Relaxed point defects in Li2ZnSiTe4 (I-4)

Each is one defect in a periodic cell, named by the atoms that it adds and removes. Nearby atoms may have rearranged, and its site needn't be the most stable one. Unless it was free, the lattice is the bulk crystal's, which may come from another functional.

Te in place of one Li atom (Li11Si6Te25Zn6, charge -3), relaxed in r2SCAN+rVV10:
48
Lattice="-9.4979 3.166 -5.7455 -3.166 9.4979 5.7455 3.166 9.4979 -5.7455" pbc="T T T"
Li -6.09 9.44 -8.594
Te -7.659 14.105 -7.319
Te -4.654 11.149 -7.06
Te -7.609 7.718 -7.021
Si -6.265 12.63 -5.812
Si -6.271 18.874 -5.792
Si -6.268 6.103 -5.673
Li -3.202 15.876 -5.565
Li -3.025 9.451 -5.521
Te -7.84 4.602 -4.452
Te -7.796 11.112 -4.472
Te -7.805 17.328 -4.465
Te -4.832 7.684 -4.266
Te -1.216 11.261 -4.285
Te -4.903 14.092 -4.267
Zn 0.888 9.654 -3.727
Li -9.409 6.384 -3.113
Te 0.9 7.148 -3.067
Zn -6.324 9.454 -2.967
Li -9.583 12.573 -2.98
Zn -6.329 3.139 -2.907
Li -2.968 6.283 -2.802
Li -3.121 12.596 -2.806
Zn -6.446 15.726 -2.841
Li -3.181 18.948 -2.533
Te -1.803 2.232 -1.77
Te -7.899 7.95 -1.466
Te -1.849 8.456 -1.525
Te -1.671 14.452 -1.46
Te -4.836 4.789 -1.434
Te -4.882 11.038 -1.423
Te -8.007 14.165 -1.432
Te -4.893 17.213 -1.428
Te -10.907 10.877 -1.334
Li -0.09 6.574 -0.469
Te -1.615 18.306 -0.363
Li -0.087 12.542 -0.236
Si -3.215 3.398 -0.098
Si -3.374 9.592 0.018
Li -6.434 12.594 0.148
Si -2.989 16.123 0.101
Te -1.662 4.879 1.249
Te -4.593 14.301 1.192
Te -1.797 11.049 1.423
Te -4.666 8.065 1.544
Te -8.042 10.834 1.504
Zn -2.988 12.995 2.765
Zn -3.103 6.357 2.902

Te in place of one Li atom (Li11Si6Te25Zn6, charge -2, atomic moments summing to 0.6 μB), relaxed in r2SCAN+rVV10:
48
Lattice="-9.4979 3.166 -5.7455 -3.166 9.4979 5.7455 3.166 9.4979 -5.7455" pbc="T T T"
Li -6.073 9.439 -8.606
Te -7.662 14.137 -7.269
Te -7.649 7.714 -7.097
Te -4.668 11.174 -7.075
Si -6.264 12.635 -5.789
Si -6.254 18.856 -5.797
Si -6.293 6.141 -5.7
Li -3.176 15.854 -5.584
Li -3.085 9.489 -5.489
Te -7.848 4.618 -4.491
Te -7.794 11.102 -4.475
Te -7.771 17.33 -4.44
Te -4.864 7.692 -4.278
Te -4.877 14.093 -4.254
Te -1.265 11.263 -4.236
Zn 0.858 9.761 -3.659
Te 0.925 7.199 -3.226
Li -9.389 6.366 -3.09
Zn -6.329 9.459 -2.962
Li -9.55 12.566 -2.968
Zn -6.343 3.153 -2.939
Li -2.995 6.283 -2.84
Zn -6.404 15.731 -2.836
Li -3.136 12.637 -2.739
Li -3.216 18.909 -2.631
Te -1.85 2.132 -1.747
Te -4.807 4.762 -1.464
Te -7.88 7.94 -1.463
Te -1.836 8.396 -1.536
Te -4.856 11.009 -1.417
Te -8.008 14.21 -1.441
Te -1.666 14.517 -1.422
Te -4.88 17.254 -1.37
Te -10.884 10.865 -1.336
Li -0.088 6.524 -0.46
Te -1.485 18.481 -0.288
Li -0.093 12.57 -0.186
Si -3.256 3.37 -0.06
Si -3.355 9.548 0.009
Li -6.455 12.58 0.108
Si -3.045 16.12 0.084
Te -4.619 14.267 1.208
Te -1.667 4.828 1.264
Te -1.783 11 1.407
Te -8.053 10.838 1.493
Te -4.646 8.035 1.554
Zn -3.006 12.905 2.732
Zn -3.068 6.36 2.904

Te in place of one Si atom (Li12Si5Te25Zn6, charge +2), relaxed in r2SCAN+rVV10:
48
Lattice="-9.4979 3.166 -5.7455 -3.166 9.4979 5.7455 3.166 9.4979 -5.7455" pbc="T T T"
Li -6.442 9.542 -8.695
Te -7.788 14.336 -7.54
Te -4.756 11.247 -7.414
Te -7.888 7.909 -7.129
Li -3.32 9.387 -5.889
Si -0.062 12.546 -5.905
Te -6.568 12.525 -5.756
Si -6.373 6.468 -5.721
Si -6.165 18.759 -5.543
Li -2.891 15.57 -5.275
Te 1.534 7.899 -4.552
Te -1.542 11.031 -4.555
Te -7.803 4.793 -4.501
Te -7.89 17.45 -4.299
Te -5.081 8.036 -4.235
Te -4.965 14.076 -4.084
Te -8.539 10.841 -3.505
Zn 0.043 9.542 -3.098
Zn -6.275 3.361 -2.958
Zn 0.032 15.639 -2.993
Li -9.117 6.472 -2.93
Li -3.162 6.567 -2.914
Li -3.133 12.439 -2.9
Zn -6.418 15.882 -2.806
Zn -6.516 9.39 -2.48
Li -9.771 13.084 -2.506
Te -1.668 1.787 -1.654
Te -10.646 10.536 -1.611
Te -1.765 14.404 -1.572
Te -4.653 17.335 -1.55
Te -4.62 4.713 -1.45
Te -1.467 8.132 -1.437
Te -4.67 10.898 -1.34
Te -7.95 14.505 -1.246
Te -7.767 7.71 -0.956
Li 0.004 12.72 -0.224
Si -3.189 15.893 -0.105
Si -3.003 9.546 -0.02
Li -0.197 6.203 0.143
Li -6.269 12.672 0.102
Te -1.642 11.179 1.355
Te -4.608 14.488 1.403
Te -1.793 4.334 1.474
Te -4.335 8.031 1.489
Te -8.059 10.968 1.516
Li -6.233 9.439 2.752
Zn -3.132 12.831 2.786
Li -3.189 9.564 5.428

Li in place of one Te atom (Li13Si6Te23Zn6, charge +1), relaxed in r2SCAN+rVV10:
48
Lattice="-9.4979 3.166 -5.7455 -3.166 9.4979 5.7455 3.166 9.4979 -5.7455" pbc="T T T"
Li -6.334 9.534 -8.661
Zn -2.851 12.288 -8.107
Te -7.811 7.909 -7.152
Te -4.859 11.162 -7.067
Te -7.736 14.117 -7.148
Li -8.361 4.185 -5.943
Li -9.448 9.546 -5.712
Li -9.419 15.845 -5.688
Si -6.623 6.206 -5.588
Li -3.2 9.382 -5.591
Si 0.098 12.642 -5.592
Si -6.286 12.703 -5.645
Te 1.435 7.882 -4.295
Te -7.712 11.185 -4.257
Te -4.835 14.215 -4.252
Te -7.714 17.567 -4.266
Te -5.003 7.718 -4.247
Te -1.401 11.16 -4.236
Li -3.147 6.379 -2.863
Zn -6.221 9.528 -2.857
Li -9.381 12.735 -2.877
Li -9.339 6.313 -2.804
Zn 0.024 9.503 -2.769
Li -3.09 12.727 -2.82
Zn -6.287 15.892 -2.811
Te -7.962 8.182 -1.383
Te -4.596 10.979 -1.389
Te -10.975 11.069 -1.384
Te -8.066 14.559 -1.428
Te -4.57 17.353 -1.405
Te -1.483 1.772 -1.296
Te -4.539 4.608 -1.303
Te -1.651 8.073 -1.343
Te -1.602 14.457 -1.338
Li -1.225 17.888 -1.212
Li -6.337 12.817 -0.22
Li -6.326 6.394 0.038
Si -9.5 9.571 0.048
Si -3.111 9.569 0.065
Si -3.185 15.844 0.083
Te -8.056 11.215 1.342
Te -4.672 14.321 1.403
Te -1.603 4.663 1.538
Te -4.573 8.049 1.505
Te -1.692 11.06 1.515
Li -6.326 9.741 2.799
Zn -3.087 6.342 2.892
Zn -3.106 12.838 2.895

Li in place of one Te atom (Li13Si6Te23Zn6, charge +3), relaxed in r2SCAN+rVV10:
48
Lattice="-9.4979 3.166 -5.7455 -3.166 9.4979 5.7455 3.166 9.4979 -5.7455" pbc="T T T"
Li -6.263 9.341 -8.679
Zn -2.783 12.125 -8.174
Te -7.634 14.133 -7.322
Li -7.791 17.141 -7.261
Te -7.951 7.709 -7.158
Te -4.837 11.072 -7.142
Si -5.964 6.727 -6.22
Li -9.466 9.665 -5.783
Si -6.204 12.707 -5.773
Li -9.525 15.582 -5.681
Li -3.049 9.422 -5.624
Te -7.729 11.261 -4.391
Te -4.673 14.112 -4.376
Te -7.611 17.423 -4.369
Te -4.928 7.727 -4.264
Te -1.339 11.17 -4.302
Te 1.442 7.691 -4.191
Li -9.233 6.173 -3.297
Li -3.027 6.219 -2.967
Zn -6.355 9.581 -2.964
Zn -6.039 15.817 -2.986
Zn 0.05 9.495 -2.863
Li -9.504 12.614 -2.92
Li -3.049 12.612 -2.812
Te -7.963 14.446 -1.645
Te -1.666 8.043 -1.508
Te -7.972 8.052 -1.534
Te -4.645 10.891 -1.498
Te -4.553 4.55 -1.446
Te -10.914 10.924 -1.403
Te -1.502 14.339 -1.416
Te -4.556 17.24 -1.389
Te -1.516 1.7 -1.325
Li -6.275 12.702 -0.195
Li -6.273 6.316 -0.122
Si -3.197 9.42 -0.068
Li -0.199 18.643 -0.088
Si -3.063 3.146 0.032
Si -9.371 9.51 0.008
Si -3.074 15.742 0
Te -4.573 14.21 1.311
Te -1.609 4.716 1.39
Te -4.635 7.942 1.373
Te -1.74 10.85 1.399
Te -7.89 11.031 1.351
Zn -3.19 12.528 2.72
Zn -3.151 6.385 2.808
Li -6.217 9.5 2.918

Li in place of one Te atom (Li13Si6Te23Zn6, charge -1), relaxed in r2SCAN+rVV10:
48
Lattice="-9.4979 3.166 -5.7455 -3.166 9.4979 5.7455 3.166 9.4979 -5.7455" pbc="T T T"
Li -6.286 9.572 -8.849
Zn -3.909 13.077 -8.594
Li -6.19 15.521 -8.583
Te -7.842 7.972 -7.426
Te -4.906 11.101 -7.099
Te -7.863 13.988 -7.128
Si -6.666 6.336 -5.838
Li -3.024 9.53 -5.818
Si -6.411 12.505 -5.682
Li -3.102 15.639 -5.726
Si -6.277 18.98 -5.708
Li -9.001 3.445 -5.358
Te -4.894 7.876 -4.523
Te 1.424 7.914 -4.443
Te -7.747 17.415 -4.391
Te -1.382 11.182 -4.303
Te -4.934 14.037 -4.307
Te -7.87 11.06 -4.236
Li -6.4 6.001 -3.338
Li -3.275 6.318 -2.935
Zn -6.279 9.407 -2.912
Zn -0.041 9.429 -2.872
Li -9.532 12.667 -2.873
Zn -6.357 15.755 -2.887
Li -3.186 12.585 -2.838
Te -4.627 17.263 -1.554
Te -4.676 4.395 -1.51
Te -1.659 14.379 -1.456
Te -8.115 14.462 -1.465
Te -7.938 7.964 -1.414
Te -1.739 8.01 -1.445
Te -4.745 10.907 -1.373
Te -1.414 1.729 -1.252
Te -10.982 10.965 -1.321
Li -0.022 6.28 -0.067
Si -3.172 15.843 -0.064
Si -3.039 3.186 0.049
Si -3.205 9.466 0.006
Li -6.563 12.646 -0.001
Li -0.037 12.61 -0.02
Te -4.677 14.347 1.316
Te -1.781 10.987 1.425
Te -4.605 7.943 1.452
Te -1.58 4.616 1.557
Te -8.294 11.089 1.577
Zn -3.208 12.763 2.831
Zn -3.091 6.346 2.92
Li -6.256 9.67 2.883

Li in place of one Te atom (Li13Si6Te23Zn6, charge -3), loosely relaxed in r2SCAN+rVV10:
48
Lattice="-9.4979 3.166 -5.7455 -3.166 9.4979 5.7455 3.166 9.4979 -5.7455" pbc="T T T"
Zn -4.156 12.884 -8.956
Li -6.216 9.598 -8.945
Li -6.091 15.176 -8.612
Te -7.85 8.028 -7.479
Te -4.906 11.098 -7.047
Te -7.906 13.901 -7.012
Si -6.609 6.336 -5.987
Li -2.989 9.54 -5.845
Li -9.467 15.885 -5.743
Si -6.453 12.401 -5.58
Li -8.326 4.286 -5.512
Li -3.009 15.579 -5.486
Te -4.815 7.754 -4.664
Te -7.644 17.576 -4.587
Te 1.332 7.889 -4.453
Te -1.372 11.178 -4.258
Te -4.99 13.963 -4.217
Te -7.879 10.908 -4.095
Li -6.404 5.829 -3.41
Zn -6.421 15.878 -3.06
Li -3.305 6.269 -2.873
Zn -6.276 9.056 -2.911
Li -9.699 12.589 -2.899
Zn -0.056 9.381 -2.823
Li -3.191 12.551 -2.768
Te -8.137 14.459 -1.673
Te -4.648 17.254 -1.59
Te -7.638 7.362 -1.536
Te -4.819 10.788 -1.456
Te -1.765 7.97 -1.391
Te -1.687 14.426 -1.447
Te -4.668 4.504 -1.297
Te -1.336 1.746 -1.089
Te -11.308 11.349 -1.115
Si -9.306 9.746 -0.305
Li -6.662 12.612 -0.085
Li -0.047 6.208 0.032
Si -3.255 9.475 0.005
Si -3.258 15.819 -0.036
Si -3.018 3.257 0.137
Te -1.813 11.051 1.347
Te -4.772 14.268 1.299
Te -4.661 8.053 1.525
Te -8.308 11.215 1.655
Te -1.603 4.639 1.772
Zn -3.25 12.751 2.857
Zn -3.099 6.554 3.049
Li -6.284 9.809 2.971

Li in place of one Te atom (Li13Si6Te23Zn6, charge +2, atomic moments summing to 0.5 μB), relaxed in r2SCAN+rVV10:
48
Lattice="-9.4979 3.166 -5.7455 -3.166 9.4979 5.7455 3.166 9.4979 -5.7455" pbc="T T T"
Li -6.295 9.556 -8.681
Li -6.301 15.836 -8.398
Zn -2.852 12.26 -8.07
Te -7.901 7.917 -7.214
Te -7.777 14.067 -7.059
Te -4.85 11.12 -7.024
Si -6.37 6.484 -5.812
Li -9.499 9.566 -5.683
Li -9.429 15.849 -5.653
Si -6.279 12.662 -5.613
Si 0.088 12.661 -5.563
Li -3.169 15.868 -5.596
Li -3.122 9.457 -5.545
Te -7.706 11.114 -4.257
Te -7.704 17.572 -4.281
Te -4.943 7.751 -4.205
Te 1.402 7.86 -4.249
Te -1.378 11.178 -4.182
Te -4.834 14.148 -4.188
Li -9.399 12.643 -2.98
Zn -6.235 15.929 -2.877
Li -3.15 6.299 -2.804
Zn -6.254 9.521 -2.789
Zn 0.006 9.489 -2.732
Li -3.065 12.705 -2.747
Te -8.084 14.536 -1.525
Te -4.597 10.953 -1.367
Te -10.946 11.055 -1.381
Te -4.619 17.349 -1.367
Te -1.559 1.771 -1.311
Te -7.938 8.143 -1.319
Te -1.691 8.054 -1.33
Te -1.6 14.461 -1.306
Te -4.592 4.611 -1.24
Li -11.335 13.991 -1.107
Li -1.102 17.938 -1.101
Li -6.359 12.78 -0.235
Si -3.162 9.513 0.097
Si -9.464 9.592 0.067
Si -3.193 15.847 0.089
Te -8.034 11.226 1.374
Te -4.72 14.319 1.367
Te -1.59 4.664 1.547
Te -1.727 11.039 1.525
Te -4.582 8.024 1.58
Li -6.372 9.687 2.834
Zn -3.238 12.784 2.82
Zn -3.061 6.325 2.924

Li in place of one Te atom (Li13Si6Te23Zn6, charge -2, atomic moments summing to 0.5 μB), loosely relaxed in r2SCAN+rVV10:
48
Lattice="-9.4979 3.166 -5.7455 -3.166 9.4979 5.7455 3.166 9.4979 -5.7455" pbc="T T T"
Li -6.281 9.631 -8.905
Zn -3.975 13.013 -8.757
Li -6.167 15.361 -8.623
Te -7.852 8.008 -7.465
Te -4.891 11.1 -7.084
Te -7.885 13.937 -7.089
Si -6.635 6.343 -5.938
Li -3.015 9.531 -5.805
Si -6.41 12.468 -5.654
Li -3.068 15.612 -5.709
Li -8.238 4.166 -5.47
Te -4.88 7.799 -4.587
Te 1.363 7.901 -4.493
Te -7.756 17.461 -4.433
Te -1.379 11.173 -4.268
Te -4.942 14.022 -4.29
Te -7.859 11.006 -4.191
Li -6.466 6.011 -3.317
Zn -6.38 15.796 -2.957
Li -3.305 6.263 -2.893
Zn -6.303 9.244 -2.917
Zn -0.045 9.375 -2.862
Li -9.625 12.611 -2.908
Li -3.192 12.575 -2.814
Te -8.128 14.433 -1.569
Te -7.863 7.741 -1.458
Te -4.659 17.241 -1.547
Te -4.69 4.4 -1.449
Te -1.757 7.975 -1.426
Te -4.777 10.839 -1.432
Te -1.688 14.391 -1.442
Te -11.153 11.154 -1.198
Te -1.32 1.708 -1.112
Si -9.444 9.565 -0.051
Li -0.038 6.245 -0.01
Si -3.237 9.454 0
Li -6.608 12.6 -0.048
Li -0.024 12.637 -0.022
Si -3.239 15.804 -0.028
Si -3.032 3.203 0.089
Te -4.752 14.272 1.32
Te -1.812 11.009 1.382
Te -4.648 7.967 1.466
Te -8.279 11.114 1.617
Te -1.609 4.633 1.663
Zn -3.248 12.74 2.867
Zn -3.113 6.444 2.991
Li -6.236 9.705 2.975

Li in place of one Si atom (Li13Si5Te24Zn6, charge -3), relaxed in r2SCAN+rVV10:
48
Lattice="-9.4979 3.166 -5.7455 -3.166 9.4979 5.7455 3.166 9.4979 -5.7455" pbc="T T T"
Li -6.377 12.63 -11.289
Zn -3.12 12.453 -8.662
Li -6.442 15.803 -8.696
Li -6.212 9.496 -8.646
Te -4.778 11.182 -7.271
Te -7.836 7.777 -7.208
Te -7.945 14.279 -7.192
Si -6.342 6.308 -5.78
Li -3.313 9.557 -5.801
Li -6.354 12.696 -5.756
Li -3.171 15.7 -5.658
Li -9.443 15.797 -5.658
Si -6.287 18.923 -5.75
Te -1.567 11.241 -4.404
Te -7.711 4.804 -4.295
Te -4.941 7.823 -4.33
Te -7.9 11.066 -4.306
Te -7.655 17.449 -4.267
Te -4.749 14.15 -4.196
Te 1.353 7.851 -4.115
Li -3.151 6.352 -2.932
Zn -6.55 9.452 -2.931
Zn -6.074 15.821 -2.878
Li -3.179 19.003 -2.861
Zn -0.067 9.781 -2.821
Li -9.501 12.522 -2.848
Zn 0.017 15.825 -2.832
Li -3.106 12.764 -2.739
Te -8.021 14.459 -1.555
Te -4.659 4.596 -1.542
Te -1.676 8.103 -1.473
Te -4.653 10.838 -1.534
Te -1.661 1.717 -1.366
Te -8.011 7.91 -1.391
Te -11.039 10.918 -1.302
Te -1.574 14.423 -1.259
Te -4.649 17.355 -1.269
Li -6.291 12.696 -0.296
Si -3.223 3.207 -0.025
Li 0.017 6.392 -0.044
Si -3.205 9.462 -0.011
Si -3.136 15.878 0.083
Te -7.913 10.999 1.249
Te -1.748 4.744 1.333
Te -4.633 7.957 1.445
Te -4.629 14.276 1.374
Te -1.758 10.933 1.461
Zn -3.176 12.637 2.877

Li in place of one Si atom (Li13Si5Te24Zn6, charge -2, atomic moments summing to 0.6 μB), loosely relaxed in r2SCAN+rVV10:
48
Lattice="-9.4979 3.166 -5.7455 -3.166 9.4979 5.7455 3.166 9.4979 -5.7455" pbc="T T T"
Li -6.367 12.631 -11.324
Zn -3.082 12.491 -8.672
Li -6.383 15.768 -8.686
Li -6.258 9.484 -8.631
Te -4.764 11.207 -7.298
Te -7.846 7.766 -7.205
Te -7.964 14.245 -7.196
Si -6.33 6.307 -5.796
Li -3.295 9.541 -5.81
Si -0.05 12.688 -5.76
Li -6.319 12.649 -5.692
Li -3.134 15.742 -5.678
Li -9.466 15.805 -5.606
Te -1.585 11.248 -4.379
Te -7.693 4.793 -4.315
Te -4.934 7.827 -4.347
Te -7.937 11.042 -4.319
Te -7.654 17.474 -4.27
Te -4.768 14.21 -4.247
Te 1.365 7.855 -4.141
Li -3.156 6.347 -2.939
Zn -6.51 9.456 -2.941
Li -9.5 12.549 -2.858
Zn -6.098 15.849 -2.865
Li -3.177 19.004 -2.859
Zn -0.091 9.707 -2.827
Li -3.129 12.778 -2.754
Zn 0.015 15.838 -2.828
Te -8.006 14.455 -1.562
Te -4.649 4.604 -1.514
Te -1.691 8.081 -1.458
Te -4.655 10.851 -1.539
Te -1.668 1.708 -1.361
Te -8.01 7.934 -1.404
Te -11.029 10.93 -1.318
Te -1.587 14.426 -1.277
Te -4.641 17.355 -1.279
Li -6.29 12.698 -0.272
Li -0.016 6.338 -0.036
Si -9.448 9.454 -0.006
Si -3.208 9.47 -0.008
Si -3.146 15.873 0.083
Te -7.899 11.006 1.255
Te -1.757 4.698 1.391
Te -4.632 14.28 1.379
Te -4.631 7.969 1.45
Te -1.77 10.938 1.465
Zn -3.195 12.637 2.882

Zn in place of one Te atom (Li12Si6Te23Zn7, charge +2), relaxed in r2SCAN+rVV10:
48
Lattice="-9.4979 3.166 -5.7455 -3.166 9.4979 5.7455 3.166 9.4979 -5.7455" pbc="T T T"
Li -6.267 9.678 -8.621
Li -6.187 15.864 -8.349
Zn -2.768 12.25 -7.911
Te -7.846 7.931 -7.341
Te -7.718 14.08 -7.101
Te -4.764 11.085 -6.873
Si -6.664 6.105 -6.055
Li -9.47 9.494 -5.765
Li -9.374 15.902 -5.678
Si -6.246 12.7 -5.604
Si 0.197 12.682 -5.454
Li -3.425 9.16 -5.233
Te -7.74 11.144 -4.329
Te -4.787 14.249 -4.253
Te 1.382 7.88 -4.235
Te -1.346 11.195 -4.183
Te -7.716 17.68 -4.241
Te -5.464 7.229 -4.09
Li -3.156 6.295 -2.961
Li -9.446 12.712 -3.038
Zn -6.351 9.455 -2.938
Zn -6.194 16.013 -2.887
Li -3.04 12.78 -2.792
Zn -0.003 9.511 -2.705
Te -8.006 14.529 -1.694
Te -4.584 10.861 -1.596
Te -1.696 7.998 -1.391
Te -1.391 1.8 -1.252
Te -8.031 8.31 -1.271
Te -10.989 11.243 -1.319
Te -1.583 14.54 -1.322
Te -4.667 17.444 -1.287
Te -4.407 4.595 -1.217
Li -1.161 17.952 -1.079
Li -6.329 12.718 -0.428
Zn -11.478 13.842 -0.448
Li -6.303 6.413 -0.031
Si -3.168 9.51 -0.014
Si -3.217 15.879 0.08
Si -9.493 9.742 0.163
Te -4.747 14.266 1.246
Te -1.749 11.051 1.386
Te -8.026 11.374 1.414
Te -4.623 8.072 1.503
Te -1.517 4.728 1.663
Zn -3.17 12.833 2.733
Zn -3.101 6.433 2.892
Li -6.375 9.736 2.861

Zn in place of one Te atom (Li12Si6Te23Zn7, charge -2), loosely relaxed in r2SCAN+rVV10:
48
Lattice="-9.4979 3.166 -5.7455 -3.166 9.4979 5.7455 3.166 9.4979 -5.7455" pbc="T T T"
Li -6.104 12.518 -10.836
Li -6.318 9.455 -8.87
Zn -3.794 12.661 -8.756
Li -6.201 15.698 -8.529
Te -7.829 7.943 -7.323
Te -7.846 13.979 -7.247
Te -5.012 11.068 -7.141
Li -2.978 9.653 -5.909
Si -6.343 6.606 -5.78
Si -6.45 12.549 -5.712
Li -3.12 15.771 -5.672
Zn -7.355 4.865 -4.58
Te -4.747 8.104 -4.489
Te -1.34 11.271 -4.474
Te -7.735 17.398 -4.448
Te 1.278 7.767 -4.3
Te -4.934 14.038 -4.34
Te -7.896 11.127 -4.211
Li -3.423 6.31 -2.974
Zn -0.19 9.509 -2.954
Zn -6.265 9.491 -2.88
Li -3.135 12.547 -2.927
Zn -6.322 15.773 -2.934
Li -9.57 12.735 -2.782
Te -5.231 4.73 -1.802
Te -1.79 8.021 -1.472
Te -1.684 14.403 -1.498
Te -4.628 17.212 -1.503
Te -7.838 7.984 -1.391
Te -8.033 14.512 -1.411
Te -4.733 10.999 -1.337
Te -11.022 11.062 -1.207
Te -1.13 1.515 -1.098
Si -2.958 3.336 -0.248
Li 0.018 12.65 -0.19
Li -0.061 6.321 0.001
Si -9.404 9.481 -0.019
Si -3.192 9.507 0.002
Si -3.238 15.722 -0.008
Li -6.531 12.681 0.14
Te -1.657 11.026 1.317
Te -4.562 8.002 1.481
Te -4.654 14.239 1.496
Te -1.552 4.7 1.631
Te -8.2 10.986 1.635
Zn -3.014 6.405 2.942
Zn -3.091 12.558 2.945
Li -6.102 9.627 3.088

Zn in place of one Te atom (Li12Si6Te23Zn7, charge +3, atomic moments summing to 0.6 μB), relaxed in r2SCAN+rVV10:
48
Lattice="-9.4979 3.166 -5.7455 -3.166 9.4979 5.7455 3.166 9.4979 -5.7455" pbc="T T T"
Li -6.199 9.705 -8.651
Li -6.198 15.852 -8.337
Zn -2.786 12.254 -7.878
Te -7.862 7.96 -7.406
Te -7.725 14.057 -7.103
Te -4.76 11.062 -6.833
Si -6.632 6.173 -6.126
Li -9.385 15.869 -5.702
Si -6.273 12.677 -5.596
Si 0.214 12.703 -5.445
Li -3.317 9.237 -5.178
Te -7.763 11.11 -4.329
Te -7.692 17.664 -4.287
Te 1.363 7.839 -4.209
Te -1.32 11.202 -4.175
Te -4.831 14.209 -4.197
Te -5.452 7.246 -4.149
Li -9.451 12.7 -3.062
Li -3.179 6.268 -2.937
Zn -6.356 9.437 -2.94
Zn -6.168 16.07 -2.883
Li -3.03 12.76 -2.782
Zn -0.005 9.489 -2.695
Te -7.993 14.536 -1.735
Te -4.593 10.845 -1.599
Te -1.719 7.994 -1.401
Te -10.979 11.249 -1.308
Te -1.576 14.525 -1.314
Te -4.643 17.452 -1.268
Te -1.382 1.815 -1.243
Te -4.463 4.612 -1.155
Te -8.018 8.291 -1.249
Li -1.202 17.913 -1.093
Zn -11.448 13.864 -0.556
Li -6.338 12.692 -0.452
Li 0.015 6.347 -0.046
Si -3.18 9.502 -0.012
Li -6.333 6.426 0.082
Si -3.222 15.842 0.088
Si -9.46 9.778 0.17
Te -4.785 14.248 1.231
Te -1.754 11.047 1.383
Te -8.026 11.419 1.436
Te -4.625 8.085 1.533
Te -1.499 4.744 1.664
Zn -3.195 12.82 2.699
Zn -3.109 6.427 2.89
Li -6.374 9.759 2.854

Zn in place of one Te atom (Li12Si6Te23Zn7, charge +1, atomic moments summing to 0.5 μB), relaxed in r2SCAN+rVV10:
48
Lattice="-9.4979 3.166 -5.7455 -3.166 9.4979 5.7455 3.166 9.4979 -5.7455" pbc="T T T"
Li -6.266 9.626 -8.692
Li -6.284 15.877 -8.453
Zn -2.841 12.277 -8.015
Te -7.817 7.912 -7.346
Te -7.728 14.063 -7.109
Te -4.816 11.093 -6.954
Si -6.621 6.143 -5.962
Li -9.363 15.918 -5.759
Si -6.285 12.653 -5.602
Si 0.05 12.748 -5.536
Li -3.162 15.883 -5.543
Li -3.248 9.309 -5.395
Te -5.183 7.502 -4.307
Te -7.783 11.108 -4.306
Te -7.688 17.598 -4.261
Te 1.371 7.886 -4.239
Te -1.419 11.218 -4.171
Te -4.832 14.154 -4.19
Li -9.494 12.723 -3.036
Li -3.218 6.28 -2.919
Zn -6.332 9.403 -2.932
Zn -6.232 15.94 -2.845
Zn -0.029 9.532 -2.737
Li -3.072 12.744 -2.695
Te -8.021 14.485 -1.633
Te -4.66 10.882 -1.528
Te -1.723 8.02 -1.415
Te -7.916 8.101 -1.291
Te -1.577 14.565 -1.334
Te -4.623 17.402 -1.344
Te -4.644 4.699 -1.237
Te -10.93 11.225 -1.237
Te -1.353 1.826 -1.144
Li -1.09 17.992 -1.058
Zn -11.425 13.883 -0.524
Li -6.37 12.721 -0.304
Li 0.009 6.315 -0.061
Si -3.171 9.54 -0.019
Si -9.412 9.589 0.097
Si -3.215 15.865 0.092
Te -1.717 11.097 1.31
Te -4.728 14.271 1.311
Te -7.986 11.229 1.442
Te -4.593 8.125 1.546
Te -1.629 4.777 1.61
Zn -3.15 12.774 2.776
Zn -3.055 6.52 2.943
Li -6.269 9.781 2.962

Zn in place of one Te atom (Li12Si6Te23Zn7, charge -1, atomic moments summing to 0.4 μB), relaxed in r2SCAN+rVV10:
48
Lattice="-9.4979 3.166 -5.7455 -3.166 9.4979 5.7455 3.166 9.4979 -5.7455" pbc="T T T"
Li -6.15 12.598 -11.02
Li -6.305 9.489 -8.846
Zn -3.658 12.625 -8.698
Li -6.302 15.738 -8.6
Te -7.839 7.967 -7.305
Te -7.83 13.997 -7.229
Te -4.948 11.06 -7.112
Si -6.362 6.579 -5.795
Li -3.008 9.562 -5.833
Si -6.39 12.578 -5.722
Zn -7.253 4.864 -4.478
Te -4.783 8.03 -4.414
Te -4.873 14.101 -4.394
Te -7.752 17.393 -4.434
Te 1.326 7.81 -4.326
Te -1.403 11.19 -4.332
Te -7.856 11.175 -4.229
Li -3.344 6.315 -2.899
Zn -6.283 9.523 -2.888
Zn -0.123 9.451 -2.869
Li -3.184 12.61 -2.88
Zn -6.292 15.783 -2.948
Li -9.544 12.739 -2.794
Te -4.774 4.388 -1.644
Te -7.908 8.001 -1.468
Te -1.678 14.392 -1.465
Te -4.628 17.248 -1.512
Te -1.774 8.034 -1.414
Te -8.026 14.526 -1.434
Te -11.006 11.007 -1.29
Te -4.739 11 -1.339
Te -1.36 1.654 -1.196
Li -6.205 6.204 -0.121
Li -0.016 12.605 -0.12
Si -3.061 3.214 -0.014
Li -0.028 6.366 0.003
Si -9.447 9.445 -0.031
Si -3.214 9.52 0.025
Si -3.216 15.779 -0.027
Li -6.511 12.698 0.082
Te -4.631 7.986 1.439
Te -1.728 11.026 1.403
Te -4.671 14.316 1.439
Te -8.193 10.978 1.53
Te -1.63 4.733 1.555
Zn -3.119 6.408 2.928
Zn -3.159 12.685 2.911
Li -6.202 9.627 2.979
